Relaxed structures from a DFT study of an O vacancy holding one H in amorphous Ga-Zn oxide (Ga:Zn = 1:5)

They can include metastable forms and reference structures, such as a clean host or a free molecule. Learned potentials proposed many of the starting structures, and made any amorphous part.

A periodic cell (Ga12HO77Zn60, charge +1), relaxed in r2SCAN:
150
Lattice="12.4633 0 0 0 12.4633 0 0 0 12.4633" pbc="T T T"
O 2.184 4.357 0.123
O 7.261 6.965 0.484
O 6.369 12.359 0.636
O 2.927 11.781 0.84
O 0.199 9.156 0.931
O 5.14 9.554 0.854
Zn 0.485 4.919 0.973
O 3.277 6.854 1.011
O 4.732 2.613 1.142
Zn 11.948 7.325 1.054
Zn 7.202 8.992 1.108
Zn 2.796 2.793 1.178
O 11.832 3.388 1.183
O 10.056 7.899 1.227
Zn 10.721 9.833 1.156
Zn 9.926 3.773 1.413
Zn 4.785 11.474 1.436
Zn 10.312 0.413 1.541
Zn 7.435 1.103 1.553
Ga 4.248 8.233 1.774
O 9.151 1.95 1.949
Zn 1.698 0.217 2.046
O 12.204 0.624 1.971
Zn 6.657 6.095 2.089
Zn 1.464 9.553 2.231
O 0.449 6.301 2.434
O 10.408 11.115 2.578
Zn 2.384 6.318 2.73
O 1.969 2.051 2.766
Zn 0.02 2.425 2.773
O 9.985 5.11 2.816
O 5.607 7.633 2.83
Zn 5.435 3.063 2.927
O 7.869 9.371 2.888
Zn 9.596 7.012 2.988
O 2.856 8.511 2.956
O 6.898 1.678 3.281
O 6.114 4.785 3.297
O 1.296 11.116 3.282
O 4.68 11.473 3.381
Zn 11.995 11.889 3.557
Zn 9.523 9.822 3.772
Zn 8.71 2.059 4.003
O 3.003 4.993 3.961
O 7.944 6.711 4.012
Ga 6.926 8.226 3.981
Zn 5.485 0.645 4.061
O 11.173 2.704 4.123
O 10.72 8.132 4.21
Zn 12.249 6.904 4.259
Zn 2.904 11.258 4.316
Ga 10.488 4.393 4.436
Zn 2.697 2.148 4.577
O 4.611 2.355 4.596
Zn 4.717 5.326 4.759
Zn 7.428 5.02 4.859
Zn 3.163 8.078 4.876
O 1.512 7.059 5.14
Zn 5.412 10.532 5.08
O 8.868 3.76 5.174
O 11.922 0.192 5.363
Zn 1.66 4.973 5.396
O 2.571 0.319 5.488
O 11.652 5.365 5.483
O 3.602 9.866 5.5
O 4.689 7.114 5.555
O 6.697 9.128 5.602
O 8.904 0.96 5.694
O 9.629 10.27 5.681
Zn 12.042 2.228 5.798
O 1.394 3.041 5.755
Zn 10.178 12.057 5.788
O 5.78 12.296 5.804
O 5.995 4.54 6.138
Zn 10.584 8.488 6.153
Zn 5.541 2.709 6.38
Zn 0.963 12.3 6.508
Zn 4.088 0.299 6.716
Zn 7.39 0.255 6.777
Ga 5.786 7.883 6.768
Zn 9.08 2.653 6.865
Zn 1.258 7.218 7.048
Zn 8.248 9.738 7.018
O 10.998 3.01 7.327
O 12.033 8.132 7.341
Zn 3.12 9.887 7.368
O 4.096 2.076 7.535
O 7.228 2.117 7.515
Zn 2.153 2.558 7.492
Zn 11.802 4.894 7.469
O 1.416 5.28 7.487
O 7.04 6.792 7.496
O 1.334 10.87 7.742
O 9.347 8.344 7.771
O 7.291 11.121 7.913
Zn 6.048 5.22 7.981
O 0.945 1.149 8.057
O 4.07 11.441 8.098
O 2.397 8.288 8.222
O 5.203 8.921 8.182
O 4.322 5.796 8.484
Zn 0.622 9.329 8.524
Ga 5.653 10.697 8.632
Ga 2.697 5.116 8.831
Zn 11.828 2.002 8.864
Zn 8.179 7.141 8.94
Zn 10.823 7.664 8.953
Zn 1.996 12.132 9.038
O 11.454 5.771 9.194
Zn 3.948 7.616 9.178
O 10.681 0.495 9.381
Zn 7.05 1.88 9.403
O 2.536 3.365 9.363
Zn 4.026 1.991 9.493
O 8.806 2.83 10.008
O 7.27 5.446 9.96
O 12.372 8.513 10.099
O 3.185 0.472 10.267
O 2.304 6.101 10.396
Zn 0.483 6.694 10.404
O 7.825 0.38 10.523
O 5.579 2.483 10.46
O 9.272 7.601 10.482
O 5.628 10.865 10.477
Ga 9.467 1.19 10.57
O 12.091 3.044 10.575
Zn 11.51 11.968 10.808
Zn 11.133 4.727 10.853
O 0.932 11.463 10.949
Zn 1.547 3.253 10.996
Ga 8.141 4.204 10.986
O 4.685 7.586 10.965
Zn 9.318 9.377 11.1
Zn 6.18 6.411 11.315
Zn 5.161 9.31 11.396
Zn 0.237 9.704 11.546
Ga 6.971 11.601 11.534
O 10.762 10.4 11.725
Ga 2.285 0.057 11.761
O 4.935 5.008 11.891
Ga 3.289 5.815 11.973
O 12.113 6.053 12.043
O 7.774 9.999 12.015
O 10.504 0.842 12.079
Ga 5.47 3.282 12.081
O 9.504 4.802 12.09
O 1.587 1.699 12.313
Zn 12.076 1.973 12.343
H 7.176 3.548 12.276
Zn 9.174 6.78 12.31

A periodic cell (Ga12HO77Zn60, charge +1), relaxed in HSE06:
150
Lattice="12.4633 0 0 0 12.4633 0 0 0 12.4633" pbc="T T T"
O 2.181 4.357 0.126
O 7.264 6.989 0.487
O 6.36 12.362 0.63
O 2.926 11.788 0.825
O 0.216 9.154 0.924
O 5.129 9.549 0.861
Zn 0.477 4.919 0.967
O 3.279 6.858 1.004
Zn 11.955 7.329 1.047
O 4.735 2.626 1.129
Zn 7.206 9.007 1.108
Zn 2.799 2.79 1.174
O 11.832 3.386 1.187
O 10.066 7.896 1.227
Zn 10.737 9.825 1.157
Zn 9.928 3.769 1.427
Zn 4.78 11.473 1.436
Zn 10.325 0.409 1.545
Zn 7.424 1.104 1.554
Ga 4.25 8.223 1.779
Zn 1.696 0.216 2.036
O 12.208 0.62 1.98
O 9.151 1.931 1.957
Zn 6.672 6.117 2.096
Zn 1.472 9.552 2.234
O 0.441 6.298 2.431
O 10.424 11.105 2.583
Zn 2.372 6.33 2.724
O 1.975 2.045 2.76
Zn 0.025 2.42 2.767
O 9.981 5.101 2.83
O 5.604 7.64 2.84
Zn 5.434 3.056 2.923
O 7.878 9.377 2.891
Zn 9.61 7.008 2.987
O 2.855 8.494 2.954
O 6.891 1.671 3.278
O 6.119 4.78 3.269
O 1.312 11.116 3.277
O 4.683 11.469 3.381
Zn 12.011 11.88 3.559
Zn 9.533 9.824 3.782
Zn 8.697 2.039 4.005
O 3.003 5.007 3.951
O 7.935 6.709 3.981
Ga 6.937 8.231 3.97
Zn 5.486 0.636 4.066
O 11.2 2.714 4.133
O 10.721 8.126 4.214
Zn 12.249 6.888 4.265
Zn 2.912 11.253 4.322
Ga 10.488 4.382 4.441
Zn 2.693 2.13 4.574
O 4.606 2.339 4.582
Zn 4.728 5.344 4.712
Zn 7.436 5.003 4.82
Zn 3.169 8.072 4.883
O 1.513 7.054 5.144
Zn 5.412 10.534 5.087
O 8.867 3.745 5.16
O 11.925 0.185 5.366
Zn 1.687 4.972 5.403
O 2.576 0.309 5.497
O 11.623 5.373 5.491
O 3.605 9.86 5.504
O 4.692 7.107 5.567
O 6.701 9.125 5.587
O 8.905 0.945 5.698
O 9.64 10.268 5.693
Zn 12.052 2.234 5.806
O 1.409 3.041 5.759
Zn 10.189 12.055 5.811
O 5.785 12.296 5.809
O 5.987 4.514 6.082
Zn 10.58 8.474 6.157
Zn 5.536 2.688 6.363
Zn 0.966 12.296 6.508
Zn 4.092 0.288 6.729
Zn 7.389 0.251 6.789
Ga 5.801 7.894 6.754
Zn 9.073 2.647 6.851
Zn 1.255 7.212 7.047
Zn 8.266 9.731 7.028
O 10.991 3.012 7.328
O 12.033 8.132 7.343
Zn 3.121 9.902 7.375
O 4.098 2.07 7.535
O 7.228 2.111 7.521
Zn 2.157 2.547 7.496
Zn 11.789 4.901 7.469
O 1.411 5.278 7.492
O 7.031 6.78 7.487
O 1.336 10.875 7.749
O 9.338 8.312 7.767
Zn 5.974 5.243 7.87
O 7.301 11.11 7.917
O 0.925 1.155 8.051
O 4.096 11.428 8.101
O 2.404 8.289 8.207
O 5.225 8.912 8.177
O 4.299 5.786 8.495
Zn 0.633 9.318 8.509
Ga 5.668 10.682 8.634
Ga 2.677 5.114 8.842
Zn 11.806 2.004 8.865
Zn 8.182 7.097 8.943
Zn 10.824 7.675 8.961
Zn 1.938 12.149 9.057
O 11.448 5.776 9.197
Zn 3.958 7.616 9.162
O 10.663 0.499 9.39
Zn 7.057 1.899 9.416
O 2.532 3.363 9.362
Zn 4.025 1.989 9.493
O 8.797 2.837 10.044
O 7.307 5.487 10.017
O 12.387 8.524 10.097
O 3.175 0.469 10.256
O 2.291 6.089 10.403
Zn 0.475 6.703 10.405
O 7.823 0.386 10.531
O 5.574 2.494 10.462
O 9.286 7.626 10.48
O 5.642 10.852 10.475
Ga 9.46 1.194 10.583
O 12.089 3.048 10.577
Zn 11.491 11.968 10.816
Zn 11.132 4.733 10.857
O 0.924 11.482 10.945
Zn 1.544 3.256 10.997
Ga 8.147 4.22 11.012
O 4.672 7.601 10.956
Zn 9.307 9.399 11.098
Zn 6.165 6.429 11.328
Zn 5.121 9.325 11.409
Zn 0.24 9.715 11.543
Ga 6.963 11.608 11.534
O 10.77 10.398 11.729
Ga 2.286 0.064 11.754
O 4.925 5.018 11.889
Ga 3.279 5.815 11.973
O 12.118 6.054 12.042
O 7.79 10.033 12.034
O 10.505 0.845 12.08
Ga 5.463 3.3 12.073
O 9.509 4.806 12.108
O 1.587 1.697 12.308
Zn 12.074 1.985 12.339
H 7.172 3.563 12.298
Zn 9.171 6.793 12.298

A periodic cell (Ga12HO77Zn60, net moment 1 μB), relaxed in r2SCAN:
150
Lattice="12.4633 0 0 0 12.4633 0 0 0 12.4633" pbc="T T T"
O 2.22 4.267 0.335
O 7.251 6.976 0.44
O 6.357 12.396 0.662
O 0.33 9.15 0.849
O 5.167 9.59 0.846
O 2.829 11.569 0.831
Zn 0.437 4.83 1.005
O 3.334 6.844 0.971
Zn 12.048 7.329 1.031
Zn 7.201 9.026 1.084
Zn 10.841 9.738 1.147
O 11.631 3.425 1.23
O 10.118 7.853 1.205
O 8.195 2.803 1.329
O 4.912 2.906 1.33
Zn 9.721 3.929 1.356
Zn 4.785 11.505 1.435
Zn 10.178 0.143 1.507
Zn 7.762 0.912 1.58
Ga 4.273 8.248 1.712
Zn 1.749 9.979 1.845
Zn 1.619 0.536 1.871
O 11.989 0.714 2.017
Zn 3.193 3.525 2.078
Zn 6.708 6.123 2.071
O 0.418 6.253 2.437
Zn 6.561 3.115 2.466
O 10.566 10.944 2.61
Zn 2.319 6.496 2.666
O 1.85 2.243 2.829
Zn 12.303 2.478 2.823
O 5.621 7.64 2.789
O 2.826 8.615 2.816
O 7.906 9.37 2.844
O 9.957 5.138 2.889
Zn 9.6 7.032 2.979
O 1.37 11.365 3.124
O 6.266 4.794 3.306
O 7.249 1.481 3.444
O 4.709 11.654 3.371
Zn 12.042 11.91 3.55
O 3.031 4.904 3.611
Zn 9.558 9.781 3.773
Ga 6.919 8.269 3.946
Zn 5.515 0.87 4.065
O 7.984 6.801 4.102
O 10.908 2.627 4.185
O 10.752 8.098 4.215
Zn 2.911 11.34 4.236
Zn 12.249 6.867 4.253
Zn 8.839 2.011 4.385
Ga 10.407 4.412 4.506
Zn 2.699 2.078 4.604
Zn 4.73 5.16 4.613
O 4.591 2.459 4.668
Zn 3.187 8.116 4.735
Zn 7.442 5.138 4.98
O 1.609 6.899 5.033
Zn 5.402 10.667 5.036
Zn 1.632 4.881 5.198
O 11.91 0.192 5.37
O 8.851 3.847 5.404
O 4.628 7.036 5.428
O 3.586 9.895 5.396
O 2.569 0.315 5.512
O 11.726 5.282 5.456
O 6.607 9.18 5.537
O 1.343 3.035 5.718
O 9.608 10.236 5.681
Zn 11.972 2.213 5.833
O 5.781 12.399 5.818
Zn 10.216 11.988 5.909
O 9.013 0.95 6.052
Zn 10.571 8.435 6.137
O 5.96 4.594 6.151
Zn 5.501 2.764 6.427
Zn 0.96 12.313 6.506
Zn 4.093 0.39 6.725
Ga 5.663 7.896 6.652
Zn 7.358 0.28 6.883
Zn 1.339 7.082 6.974
Zn 8.182 9.688 6.966
Zn 9.073 2.713 7.127
O 12.069 7.984 7.238
Zn 3.108 9.881 7.279
O 11.038 3.019 7.411
O 6.964 6.899 7.425
Zn 2.102 2.643 7.522
Zn 11.877 4.867 7.486
O 1.466 5.169 7.529
O 4.03 2.147 7.605
O 7.151 2.169 7.585
O 9.348 8.319 7.721
O 1.298 10.836 7.69
O 7.237 11.066 7.894
O 0.957 1.164 8.049
Zn 6.037 5.287 7.988
O 5.069 8.975 8.041
O 2.384 8.249 8.127
O 3.993 11.479 8.06
Zn 0.608 9.243 8.398
O 4.284 5.792 8.489
Ga 5.577 10.714 8.6
Ga 2.706 5.063 8.937
Zn 8.12 7.187 8.888
Zn 10.792 7.615 8.913
Zn 11.891 2.009 8.955
Zn 2.008 12.088 8.987
O 11.463 5.747 9.193
Zn 3.926 7.63 9.153
O 10.684 0.528 9.416
Zn 6.967 1.913 9.466
O 2.489 3.343 9.548
Zn 3.962 1.971 9.557
O 7.257 5.496 9.818
O 8.781 2.853 9.957
O 12.325 8.467 9.989
O 3.084 0.453 10.303
O 7.816 0.368 10.446
O 2.305 6.137 10.437
Zn 0.472 6.67 10.365
O 9.228 7.681 10.424
O 5.541 10.992 10.427
Ga 9.43 1.217 10.572
O 5.504 2.303 10.611
O 12.136 3.008 10.685
O 4.83 7.709 10.833
Zn 11.475 11.956 10.829
Ga 8.138 4.278 10.904
Zn 11.187 4.699 10.866
O 0.871 11.348 10.851
Zn 9.226 9.452 11.072
Zn 1.62 3.04 11.261
Zn 6.138 6.393 11.251
Zn 5.373 9.368 11.373
Zn 0.179 9.61 11.451
Ga 6.88 11.706 11.514
O 4.826 4.995 11.675
O 10.723 10.37 11.733
Ga 2.186 12.353 11.744
O 9.521 4.932 11.938
O 7.595 9.988 11.889
Ga 3.186 5.708 12.02
O 12.204 6.027 12.05
O 10.399 0.8 12.106
Ga 5.424 3.323 12.103
H 7.069 3.843 12.066
Zn 9.174 6.855 12.242
O 1.385 1.423 12.425
Zn 11.932 1.95 12.454

A periodic cell (Ga12HO77Zn60, net moment 1 μB), relaxed in HSE06:
150
Lattice="12.4633 0 0 0 12.4633 0 0 0 12.4633" pbc="T T T"
O 2.211 4.274 0.335
O 7.251 6.986 0.444
O 6.342 12.399 0.651
O 0.338 9.143 0.834
O 5.148 9.59 0.847
O 2.818 11.577 0.825
Zn 0.424 4.831 1
O 3.333 6.848 0.967
Zn 12.051 7.328 1.02
Zn 7.195 9.033 1.086
Zn 10.85 9.726 1.141
O 11.628 3.421 1.235
O 10.125 7.848 1.202
O 8.182 2.811 1.315
O 4.905 2.908 1.314
Zn 9.714 3.929 1.357
Zn 4.778 11.513 1.436
Zn 10.199 0.13 1.511
Zn 7.746 0.92 1.573
Ga 4.27 8.243 1.716
Zn 1.616 0.53 1.869
Zn 1.743 9.967 1.85
O 12.003 0.702 2.028
Zn 3.187 3.517 2.072
Zn 6.719 6.145 2.094
Zn 6.553 3.122 2.449
O 0.416 6.255 2.431
O 10.588 10.926 2.611
Zn 2.314 6.492 2.661
O 1.855 2.233 2.831
Zn 12.302 2.466 2.816
O 5.627 7.665 2.785
O 2.826 8.602 2.816
O 7.917 9.377 2.846
O 9.96 5.131 2.896
Zn 9.613 7.026 2.978
O 1.382 11.35 3.128
O 6.259 4.792 3.301
O 7.248 1.493 3.436
O 4.713 11.654 3.371
O 3.026 4.902 3.611
Zn 12.057 11.895 3.556
Zn 9.569 9.787 3.779
Ga 6.932 8.278 3.937
Zn 5.529 0.865 4.074
O 7.967 6.79 4.058
O 10.917 2.625 4.189
O 10.748 8.088 4.222
Zn 2.921 11.341 4.239
Zn 12.253 6.863 4.252
Zn 8.837 2.005 4.385
Ga 10.414 4.404 4.504
Zn 2.696 2.068 4.609
Zn 4.732 5.167 4.603
O 4.586 2.438 4.679
Zn 3.189 8.117 4.739
Zn 7.439 5.124 4.964
O 1.611 6.898 5.032
Zn 5.404 10.666 5.037
Zn 1.628 4.877 5.191
O 11.913 0.182 5.378
O 8.857 3.847 5.395
O 11.73 5.275 5.449
O 4.637 7.041 5.423
O 3.592 9.893 5.398
O 2.57 0.306 5.518
O 6.617 9.177 5.525
O 1.348 3.032 5.726
O 9.62 10.24 5.689
Zn 11.975 2.214 5.835
O 5.787 12.392 5.822
Zn 10.223 11.992 5.932
O 9.01 0.945 6.047
O 5.959 4.591 6.146
Zn 10.576 8.438 6.144
Zn 5.493 2.765 6.429
Zn 0.964 12.31 6.514
Ga 5.675 7.901 6.637
Zn 4.097 0.382 6.727
Zn 7.357 0.28 6.891
Zn 1.342 7.075 6.971
Zn 8.195 9.688 6.969
Zn 9.067 2.71 7.11
O 12.075 7.985 7.234
Zn 3.113 9.892 7.281
O 11.034 3.02 7.41
O 6.963 6.904 7.422
Zn 2.105 2.63 7.527
Zn 11.876 4.866 7.488
O 1.463 5.169 7.54
O 4.029 2.137 7.608
O 7.155 2.162 7.595
O 9.349 8.31 7.723
O 1.303 10.836 7.696
O 7.245 11.06 7.896
Zn 6.022 5.304 7.971
O 5.082 8.973 8.027
O 0.948 1.162 8.055
O 2.394 8.249 8.11
O 4.011 11.472 8.063
Zn 0.624 9.23 8.386
O 4.274 5.784 8.491
Ga 5.587 10.703 8.595
Ga 2.698 5.061 8.943
Zn 8.129 7.171 8.889
Zn 10.8 7.627 8.919
Zn 11.872 2.003 8.954
Zn 1.987 12.09 9.002
Zn 3.939 7.627 9.133
O 11.456 5.753 9.191
O 10.666 0.527 9.42
Zn 6.978 1.916 9.48
O 2.49 3.343 9.548
Zn 3.958 1.964 9.561
O 7.262 5.509 9.837
O 8.772 2.853 9.994
O 12.34 8.472 9.986
O 3.09 0.442 10.308
O 2.296 6.126 10.442
Zn 0.466 6.672 10.364
O 9.232 7.698 10.424
O 5.559 10.976 10.42
O 7.816 0.366 10.46
Ga 9.424 1.216 10.586
O 5.502 2.337 10.597
O 12.128 3.013 10.681
O 4.828 7.721 10.819
O 0.869 11.364 10.847
Zn 11.463 11.954 10.83
Ga 8.128 4.286 10.92
Zn 11.177 4.705 10.86
Zn 9.218 9.469 11.064
Zn 1.608 3.05 11.256
Zn 6.127 6.402 11.264
Zn 5.327 9.38 11.384
Zn 0.182 9.624 11.443
Ga 6.878 11.7 11.518
O 4.816 5.008 11.687
O 10.729 10.366 11.73
Ga 2.182 12.364 11.744
O 9.515 4.939 11.939
O 7.611 10.008 11.911
Ga 3.176 5.711 12.023
O 12.203 6.024 12.045
O 10.408 0.796 12.104
Ga 5.414 3.337 12.095
H 7.061 3.87 12.092
Zn 9.167 6.862 12.235
O 1.378 1.427 12.415
Zn 11.928 1.96 12.448

A periodic cell (Ga12HO77Zn60, charge -1), relaxed in r2SCAN:
150
Lattice="12.4633 0 0 0 12.4633 0 0 0 12.4633" pbc="T T T"
O 2.103 4.327 0.142
O 7.258 6.986 0.378
O 6.375 12.383 0.644
O 5.125 9.557 0.843
O 2.927 11.832 0.835
Zn 0.388 4.891 0.998
O 3.354 6.755 0.995
Zn 11.942 7.315 1.035
O 0.205 9.154 0.956
O 4.811 2.75 1.107
Zn 2.881 2.78 1.127
Zn 7.182 8.887 1.123
O 11.652 3.419 1.198
O 10.051 7.888 1.215
Zn 10.716 9.806 1.188
Zn 4.786 11.459 1.408
Zn 7.412 1.19 1.535
Zn 9.707 3.988 1.493
Zn 10.315 0.427 1.556
H 8.076 4.607 1.747
Ga 4.335 8.144 1.715
Zn 1.692 0.262 2.04
O 12.204 0.632 2.005
O 9.157 1.908 2.003
Zn 6.935 5.877 2.075
Zn 1.535 9.524 2.21
O 0.529 6.338 2.395
O 10.42 11.107 2.589
O 1.961 2.113 2.727
Zn 12.439 2.461 2.732
Zn 2.445 6.264 2.71
O 5.777 7.553 2.662
Zn 5.455 3.131 2.921
O 10.35 5.267 2.912
O 2.946 8.481 2.895
O 7.899 9.331 2.884
Zn 9.623 7.05 3.016
O 1.319 11.101 3.245
O 6.883 1.732 3.29
O 4.692 11.513 3.358
O 6.024 4.845 3.454
Zn 12.015 11.861 3.551
Zn 9.515 9.834 3.788
Zn 5.475 0.695 4.05
Zn 8.723 2.08 3.989
O 2.946 4.997 4.044
Ga 6.933 8.162 3.959
O 8.013 6.692 4.076
O 11.205 2.707 4.163
Zn 12.261 6.903 4.188
O 10.768 8.182 4.224
Zn 2.918 11.302 4.281
Zn 2.688 2.234 4.542
Ga 10.563 4.407 4.497
O 4.604 2.392 4.617
Zn 4.678 5.328 4.843
Zn 3.142 8.114 4.84
Zn 7.401 5.019 4.927
Zn 5.425 10.545 5.033
O 1.487 7.153 5.139
O 8.904 3.798 5.174
O 11.925 0.165 5.357
O 2.563 0.359 5.443
Zn 1.552 5.006 5.417
O 11.769 5.36 5.534
O 4.716 7.182 5.455
O 6.693 9.136 5.548
O 3.597 9.902 5.465
O 8.906 0.98 5.683
O 9.615 10.289 5.689
Zn 12.065 2.202 5.82
O 1.392 3.047 5.775
Zn 10.17 12.072 5.779
O 5.776 12.307 5.781
Zn 10.604 8.51 6.157
O 6.001 4.586 6.262
Zn 5.534 2.758 6.411
Zn 0.985 12.304 6.482
Zn 4.085 0.35 6.669
Ga 5.752 7.917 6.741
Zn 7.384 0.27 6.763
Zn 9.079 2.67 6.868
Zn 1.248 7.251 7.046
Zn 8.22 9.707 6.999
O 11.001 3.015 7.331
Zn 3.142 9.899 7.344
O 12.035 8.176 7.372
O 4.089 2.096 7.547
O 7.24 2.117 7.507
Zn 2.16 2.587 7.503
Zn 11.826 4.893 7.51
O 1.421 5.317 7.508
O 7.006 6.881 7.503
O 9.348 8.333 7.738
O 1.334 10.877 7.724
O 7.272 11.118 7.872
O 0.939 1.164 8.021
Zn 6.115 5.261 8.128
O 5.127 9.011 8.095
O 4.035 11.51 8.074
O 2.396 8.316 8.223
O 4.31 5.872 8.398
Zn 0.647 9.347 8.56
Ga 5.624 10.761 8.609
Ga 2.724 5.159 8.836
Zn 11.829 1.995 8.861
Zn 8.186 7.124 8.946
Zn 10.819 7.701 8.968
Zn 2.019 12.144 8.991
O 11.456 5.795 9.192
Zn 3.956 7.664 9.187
O 10.697 0.493 9.39
Zn 7.066 1.918 9.411
O 2.535 3.402 9.361
Zn 4.027 2.022 9.519
O 7.294 5.431 9.861
O 8.817 2.859 10.013
O 12.389 8.514 10.119
O 3.091 0.529 10.261
O 2.311 6.132 10.404
Zn 0.469 6.671 10.411
O 5.591 10.96 10.443
O 7.881 0.343 10.475
O 5.575 2.3 10.51
O 9.304 7.659 10.451
Ga 9.478 1.231 10.562
O 12.079 3.063 10.55
Zn 11.039 4.721 10.808
Zn 11.482 11.963 10.844
O 4.819 7.669 10.881
Zn 1.533 3.229 10.985
O 0.895 11.441 10.975
Ga 7.962 4.108 11.133
Zn 9.236 9.408 11.136
Zn 6.166 6.35 11.268
Zn 5.423 9.326 11.386
Ga 6.938 11.673 11.513
O 4.855 4.927 11.635
Zn 0.205 9.693 11.573
Ga 2.228 0.065 11.759
O 10.714 10.391 11.759
O 9.476 4.838 11.979
Ga 3.253 5.699 11.973
O 12.093 6.04 12.037
O 7.612 9.963 11.953
O 10.501 0.839 12.081
Ga 5.768 3.346 12.052
O 1.524 1.702 12.327
Zn 12.004 2.057 12.34
Zn 9.148 6.767 12.255

A periodic cell (Ga12HO77Zn60, charge -1), relaxed in HSE06:
150
Lattice="12.4633 0 0 0 12.4633 0 0 0 12.4633" pbc="T T T"
O 2.104 4.327 0.142
O 7.258 6.995 0.383
O 6.366 12.383 0.637
O 5.111 9.553 0.849
O 2.921 11.834 0.824
O 0.223 9.15 0.942
Zn 0.384 4.892 0.987
O 3.348 6.761 0.991
Zn 11.951 7.317 1.027
Zn 2.883 2.785 1.127
O 4.815 2.759 1.105
Zn 7.179 8.896 1.122
O 11.658 3.416 1.197
O 10.061 7.886 1.214
Zn 10.734 9.797 1.182
Zn 4.78 11.461 1.41
Zn 7.397 1.193 1.537
Zn 9.709 3.984 1.491
Zn 10.324 0.42 1.557
H 8.055 4.577 1.733
Ga 4.332 8.136 1.72
Zn 1.69 0.266 2.032
O 12.205 0.628 2.013
O 9.153 1.881 2.011
Zn 6.936 5.881 2.075
Zn 1.542 9.534 2.204
O 0.518 6.331 2.392
O 10.437 11.094 2.589
O 1.967 2.109 2.724
Zn 12.44 2.456 2.726
Zn 2.431 6.274 2.71
O 5.772 7.566 2.668
Zn 5.458 3.135 2.926
O 10.338 5.254 2.918
O 2.94 8.47 2.891
O 7.907 9.334 2.882
Zn 9.634 7.044 3.016
O 1.332 11.106 3.24
O 6.873 1.728 3.288
O 4.693 11.517 3.359
O 6.025 4.848 3.452
Zn 12.027 11.856 3.554
Zn 9.525 9.834 3.789
Ga 6.945 8.166 3.946
Zn 8.707 2.066 3.99
O 2.946 5.009 4.043
Zn 5.473 0.695 4.063
O 8.01 6.693 4.059
O 11.225 2.713 4.169
Zn 12.261 6.894 4.194
O 10.767 8.177 4.227
Zn 2.924 11.301 4.286
Zn 2.687 2.223 4.543
Ga 10.563 4.397 4.496
O 4.603 2.39 4.618
Zn 4.683 5.337 4.835
Zn 3.142 8.116 4.839
Zn 7.403 5.017 4.92
Zn 5.422 10.546 5.036
O 1.486 7.152 5.136
O 8.905 3.79 5.164
O 11.927 0.157 5.363
Zn 1.561 5.002 5.421
O 2.568 0.353 5.451
O 11.76 5.357 5.531
O 4.704 7.18 5.47
O 6.692 9.129 5.532
O 3.598 9.901 5.466
O 8.905 0.969 5.687
O 9.619 10.291 5.692
Zn 12.072 2.208 5.826
O 1.403 3.044 5.781
Zn 10.177 12.072 5.799
O 5.778 12.304 5.785
Zn 10.604 8.512 6.16
O 6.006 4.584 6.261
Zn 5.528 2.763 6.415
Zn 0.988 12.302 6.487
Zn 4.088 0.342 6.679
Ga 5.758 7.919 6.727
Zn 7.38 0.27 6.773
Zn 9.073 2.666 6.855
Zn 1.25 7.245 7.041
Zn 8.228 9.705 6.998
O 10.998 3.015 7.331
Zn 3.146 9.908 7.348
O 12.038 8.175 7.366
O 4.089 2.088 7.548
O 7.241 2.111 7.517
Zn 2.163 2.577 7.509
Zn 11.822 4.895 7.507
O 1.422 5.316 7.512
O 7.006 6.89 7.498
O 9.35 8.328 7.74
O 1.338 10.88 7.729
O 7.276 11.111 7.875
O 0.929 1.165 8.024
Zn 6.11 5.278 8.119
O 5.137 9.008 8.083
O 4.05 11.501 8.078
O 2.401 8.315 8.21
O 4.303 5.861 8.406
Zn 0.658 9.334 8.542
Ga 5.632 10.749 8.607
Ga 2.719 5.156 8.842
Zn 11.811 1.991 8.862
Zn 8.194 7.112 8.944
Zn 10.825 7.709 8.97
Zn 1.988 12.149 9.006
O 11.451 5.8 9.189
Zn 3.968 7.661 9.167
O 10.682 0.491 9.395
Zn 7.074 1.927 9.427
O 2.534 3.403 9.361
Zn 4.024 2.013 9.52
O 7.298 5.444 9.869
O 8.816 2.856 10.036
O 12.399 8.521 10.112
O 3.094 0.518 10.26
O 2.303 6.12 10.407
Zn 0.466 6.678 10.407
O 5.605 10.951 10.437
O 7.879 0.346 10.491
O 5.57 2.331 10.501
O 12.077 3.065 10.55
O 9.305 7.674 10.452
Ga 9.474 1.228 10.572
Zn 11.039 4.727 10.805
Zn 11.469 11.959 10.847
O 4.817 7.681 10.867
Zn 1.529 3.234 10.983
O 0.893 11.454 10.967
Ga 7.962 4.119 11.139
Zn 9.228 9.422 11.132
Zn 6.157 6.36 11.274
Zn 5.382 9.339 11.397
Ga 6.934 11.67 11.516
Zn 0.211 9.701 11.563
O 4.85 4.944 11.655
Ga 2.228 0.069 11.754
O 10.721 10.386 11.756
Ga 5.757 3.361 12.049
O 9.476 4.844 11.978
Ga 3.245 5.703 11.975
O 12.098 6.041 12.032
O 7.621 9.98 11.968
O 10.505 0.838 12.079
Zn 9.143 6.774 12.25
O 1.527 1.7 12.321
Zn 12.004 2.063 12.334
